Relaxed structures: Mg2C

In Mg2C, every Mg atom was replaced by Ca or Pb. Each began in the structure of Mg2C, and the atoms and the lattice relaxed within its symmetry.

Mg2C (Fm-3m), relaxed in r2SCAN (VASP):
{"group": "Fm-3m", "cell": {"a": 5.415}, "sites": [["C", "4a", 0, 0, 0], ["Mg", "8c", 0.25, 0.25, 0.25]]}

Mg2C (Fm-3m), relaxed in optB86b-vdW (VASP):
{"group": "Fm-3m", "cell": {"a": 5.433}, "sites": [["C", "4a", 0, 0, 0], ["Mg", "8c", 0.25, 0.25, 0.25]]}

Mg2C (Fm-3m), relaxed in vdW-DF-cx (SIESTA):
{"group": "Fm-3m", "cell": {"a": 5.504}, "sites": [["C", "4a", 0, 0, 0], ["Mg", "8c", 0.25, 0.25, 0.25]]}

Ca2C (Fm-3m), unstable to distortion according to a learned potential, relaxed in r2SCAN (VASP):
{"group": "Fm-3m", "cell": {"a": 6.272}, "sites": [["C", "4a", 0, 0, 0], ["Ca", "8c", 0.25, 0.25, 0.25]]}

Ca2C (Fm-3m), unstable to distortion according to a learned potential, relaxed in PBEsol (GPAW):
{"group": "Fm-3m", "cell": {"a": 6.22}, "sites": [["C", "4a", 0, 0, 0], ["Ca", "8c", 0.25, 0.25, 0.25]]}

Ca2C (Fm-3m), unstable to distortion according to a learned potential, relaxed in optB86b-vdW (VASP):
{"group": "Fm-3m", "cell": {"a": 6.225}, "sites": [["C", "4a", 0, 0, 0], ["Ca", "8c", 0.25, 0.25, 0.25]]}

Ca2C (Fm-3m), unstable to distortion according to a learned potential, relaxed in HSE06 (VASP):
{"group": "Fm-3m", "cell": {"a": 6.278}, "sites": [["C", "4a", 0, 0, 0], ["Ca", "8c", 0.25, 0.25, 0.25]]}

Ca2C (Fm-3m), unstable to distortion according to a learned potential, relaxed in vdW-DF-cx (SIESTA):
{"group": "Fm-3m", "cell": {"a": 6.233}, "sites": [["C", "4a", 0, 0, 0], ["Ca", "8c", 0.25, 0.25, 0.25]]}

Pb2C (Fm-3m), unstable to distortion according to a learned potential, relaxed in r2SCAN (VASP):
{"group": "Fm-3m", "cell": {"a": 6.557}, "sites": [["C", "4a", 0, 0, 0], ["Pb", "8c", 0.25, 0.25, 0.25]]}

Pb2C (Fm-3m), unstable to distortion according to a learned potential, relaxed in PBEsol (GPAW):
{"group": "Fm-3m", "cell": {"a": 6.476}, "sites": [["C", "4a", 0, 0, 0], ["Pb", "8c", 0.25, 0.25, 0.25]]}

Pb2C (Fm-3m), unstable to distortion according to a learned potential, relaxed in optB86b-vdW (VASP):
{"group": "Fm-3m", "cell": {"a": 6.539}, "sites": [["C", "4a", 0, 0, 0], ["Pb", "8c", 0.25, 0.25, 0.25]]}

Pb2C (Fm-3m), unstable to distortion according to a learned potential, relaxed in HSE06 (VASP):
{"group": "Fm-3m", "cell": {"a": 6.533}, "sites": [["C", "4a", 0, 0, 0], ["Pb", "8c", 0.25, 0.25, 0.25]]}

Pb2C (Fm-3m), unstable to distortion according to a learned potential, relaxed in vdW-DF-cx (SIESTA):
{"group": "Fm-3m", "cell": {"a": 6.565}, "sites": [["C", "4a", 0, 0, 0], ["Pb", "8c", 0.25, 0.25, 0.25]]}
